Relaxed point defects in Lu2PtSi3 (P6/mmm)

Each is one defect in a periodic cell, named by the atoms that it adds and removes. Nearby atoms may have rearranged, and its site needn't be the most stable one. Unless it was free, the lattice is the bulk crystal's, which may come from another functional.

One interstitial H atom (HLu8Pt4Si12), relaxed in r2SCAN with the lattice free:
25
Lattice="0 0 -7.9549 -4.0176 -6.9587 0 -4.0176 6.9587 0" pbc="T T T"
H -4.017 -2.36 -7.934
Lu -4.017 0.015 -7.934
Lu -5.977 3.411 -7.934
Lu -2.056 3.411 -7.934
Lu -4.017 6.918 -7.934
Pt -4.017 -2.36 -6.027
Si -4.017 -4.71 -5.922
Si -6.051 -1.186 -5.922
Si -1.982 -1.186 -5.922
Si -6.037 1.112 -5.934
Si -1.996 1.112 -5.934
Pt -4.017 2.279 -5.922
Si -4.017 4.612 -5.934
Lu -5.993 -3.502 -3.957
Lu -2.04 -3.502 -3.957
Lu -4.017 -0.078 -3.957
Lu -4.017 6.918 -3.957
Si -4.017 -4.71 -1.992
Si -6.051 -1.186 -1.992
Si -1.982 -1.186 -1.992
Si -6.037 1.112 -1.98
Si -1.996 1.112 -1.98
Pt -4.017 2.279 -1.991
Si -4.017 4.612 -1.98
Pt -4.017 -2.36 -1.887
